Relaxed structures: AlOCl on CdI2

In the stack, the two sheets are strained by up to about 3% to share a cell.

The stack (Al34Cd12Cl34I24O34), relaxed in r2SCAN+rVV10:
138
Lattice="11.2612 0 0 2.893 16.8885 0 0 0 26.0352" pbc="T T F"
I 8.84 0.469 7.008
I 1.572 1.877 7.008
I 5.566 3.284 7.009
I 9.561 4.691 7.009
I 2.295 6.098 7.009
I 6.291 7.506 7.008
I 10.286 8.913 7.008
I 3.019 10.32 7.008
I 7.013 11.727 7.008
I 11.008 13.134 7.008
I 3.742 14.542 7.008
I 7.738 15.949 7.008
Cd 0 0.001 8.727
Cd 3.995 1.409 8.725
Cd 7.99 2.816 8.729
Cd 0.723 4.222 8.727
Cd 4.718 5.629 8.73
Cd 8.713 7.037 8.727
Cd 1.446 8.444 8.729
Cd 5.441 9.852 8.726
Cd 9.436 11.258 8.728
Cd 2.17 12.665 8.725
Cd 6.165 14.073 8.728
Cd 10.159 15.481 8.724
I 6.421 0.945 10.438
I 10.416 2.351 10.45
I 11.132 6.566 10.444
I 3.871 7.971 10.439
I 7.87 9.379 10.441
I 11.865 10.788 10.448
I 4.592 12.195 10.45
I 8.581 13.602 10.442
I 12.575 15.012 10.431
I 5.315 16.424 10.428
I 3.145 3.755 10.455
I 7.136 5.161 10.451
Cl 5.936 0.163 14.045
Cl 9.421 1.16 14.036
Cl 1.642 2.154 14.032
Cl 5.129 3.148 14.033
Cl 8.611 4.143 14.034
Cl 12.092 5.136 14.035
Cl 4.313 6.129 14.033
Cl 7.795 7.126 14.032
Cl 11.276 8.124 14.036
Cl 3.497 9.116 14.04
Cl 6.975 10.108 14.041
Cl 10.456 11.101 14.038
Cl 2.681 12.094 14.034
Cl 6.167 13.086 14.035
Cl 9.655 14.08 14.042
Cl 13.136 15.072 14.05
Cl 5.353 16.061 14.051
Al 2.051 0.667 15.719
Al 5.534 1.66 15.718
Al 9.016 2.655 15.716
Al 1.237 3.646 15.715
Al 4.719 4.64 15.716
Al 8.201 5.634 15.715
Al 11.684 6.628 15.716
Al 3.904 7.621 15.717
Al 7.387 8.614 15.717
Al 10.869 9.609 15.717
Al 3.089 10.603 15.718
Al 6.573 11.594 15.718
Al 10.055 12.588 15.719
Al 13.537 13.581 15.72
Al 5.759 14.573 15.721
Al 9.241 15.567 15.721
Al 12.723 16.563 15.72
O 0.31 0.17 16.149
O 3.792 1.165 16.149
O 7.275 2.157 16.149
O 10.757 3.149 16.149
O 2.978 4.144 16.149
O 6.46 5.137 16.148
O 9.942 6.131 16.148
O 2.163 7.124 16.148
O 5.646 8.118 16.149
O 9.128 9.111 16.149
O 12.61 10.104 16.149
O 4.831 11.099 16.15
O 8.313 12.092 16.15
O 11.796 13.084 16.149
O 4.018 14.077 16.15
O 10.982 16.065 16.15
O 7.5 15.071 16.15
O 5.941 0.17 16.933
O 9.423 1.164 16.93
O 1.644 2.157 16.93
O 5.126 3.151 16.93
O 8.608 4.145 16.93
O 12.09 5.137 16.93
O 4.312 6.131 16.93
O 7.794 7.124 16.93
O 11.276 8.117 16.93
O 3.497 9.111 16.932
O 6.98 10.104 16.932
O 10.462 11.098 16.931
O 2.683 12.09 16.93
O 6.166 13.085 16.931
O 9.648 14.078 16.933
O 13.131 15.071 16.934
O 5.351 16.065 16.935
Al 7.682 0.667 17.363
Al 11.164 1.66 17.362
Al 3.385 2.654 17.363
Al 6.868 3.647 17.363
Al 10.349 4.64 17.363
Al 2.57 5.634 17.362
Al 6.053 6.628 17.363
Al 9.535 7.621 17.363
Al 1.757 8.614 17.363
Al 5.239 9.608 17.362
Al 8.72 10.602 17.363
Al 12.203 11.594 17.363
Al 4.425 12.588 17.362
Al 7.907 13.582 17.364
Al 11.39 14.574 17.363
Al 3.61 15.568 17.363
Al 7.092 16.562 17.362
Cl 0.31 0.17 19.042
Cl 3.793 1.163 19.042
Cl 7.274 2.157 19.042
Cl 10.758 3.149 19.042
Cl 2.979 4.145 19.042
Cl 6.459 5.138 19.043
Cl 9.943 6.129 19.044
Cl 2.164 7.124 19.042
Cl 5.646 8.118 19.042
Cl 9.128 9.111 19.043
Cl 12.611 10.104 19.042
Cl 4.832 11.098 19.042
Cl 8.314 12.092 19.043
Cl 11.797 13.084 19.042
Cl 4.018 14.077 19.042
Cl 7.499 15.072 19.043
Cl 10.983 16.066 19.042
